Relaxed point defects in Sc3HfN4 (Cmmm)

Each is one defect in a periodic cell, named by the atoms that it adds and removes. Nearby atoms may have rearranged, and its site needn't be the most stable one. Unless it was free, the lattice is the bulk crystal's, which may come from another functional.

One interstitial Mg atom (Hf8MgN32Sc24), relaxed in r2SCAN with the lattice free:
65
Lattice="-6.4155 0 -6.4104 6.4155 0 -6.4104 0 -9.0555 6.4104" pbc="T T T"
N -0.013 -2.299 -9.614
Sc -0.041 -0.046 -9.638
N -1.578 -4.539 -8.016
N 1.564 -4.531 -8.016
Sc -1.602 -2.269 -8.016
Sc 1.605 -2.258 -8.016
N -4.762 -0.017 -8.016
N -1.648 -0.017 -8.016
N 1.604 -0.034 -8.016
N 0.047 -6.784 -6.401
Hf 0.012 -4.518 -6.417
N -0.013 -2.299 -6.418
N -3.205 -2.216 -6.375
N 3.21 -2.224 -6.434
Sc -6.369 -0.046 -6.394
Hf -3.205 -0.008 -6.413
Sc -0.041 -0.046 -6.394
Hf 3.21 -0.003 -6.412
Sc -3.205 -4.309 -6.101
N 1.567 -4.509 -4.851
Sc 1.587 -2.227 -4.855
Sc 4.834 -2.227 -4.855
Sc -1.607 -6.801 -4.808
Sc 1.612 -6.801 -4.814
N -4.849 -4.509 -4.771
N -1.562 -4.509 -4.771
Sc -4.829 -2.227 -4.767
Sc -1.581 -2.227 -4.767
Sc 3.21 -4.309 -3.521
N -3.205 -6.813 -3.216
N -0.042 -6.784 -3.221
N 3.21 -6.826 -3.204
Hf -6.403 -4.518 -3.205
Hf -0.007 -4.518 -3.205
N 0.018 -2.299 -3.204
N -3.205 -2.224 -3.188
N 3.21 -2.216 -3.247
Hf -3.205 -0.003 -3.21
Sc 0.046 -0.046 -3.228
Hf 3.21 -0.008 -3.209
Sc -3.205 -4.51 -3.15
Sc 1.292 -7.003 -1.606
Sc 5.129 -7.003 -1.606
Sc -4.749 -6.805 -1.606
Sc -1.661 -6.805 -1.606
Mg 3.21 -5.666 -1.606
N -1.559 -4.531 -1.606
N 1.583 -4.539 -1.606
Sc -1.6 -2.258 -1.606
Sc 1.608 -2.269 -1.606
N -1.598 -0.034 -1.606
Sc -3.205 -4.51 -0.062
N -3.205 -6.813 0.005
N -0.042 -6.784 0.01
N 3.21 -6.826 -0.007
Hf -0.007 -4.518 -0.007
N 0.018 -2.299 -0.007
N -4.779 -9.05 1.615
N -1.632 -9.05 1.615
N 1.637 -9.05 1.584
N 4.784 -9.05 1.584
Sc -1.607 -6.801 1.597
Sc 1.612 -6.801 1.602
N -1.562 -4.509 1.56
N 0.047 -6.784 3.189
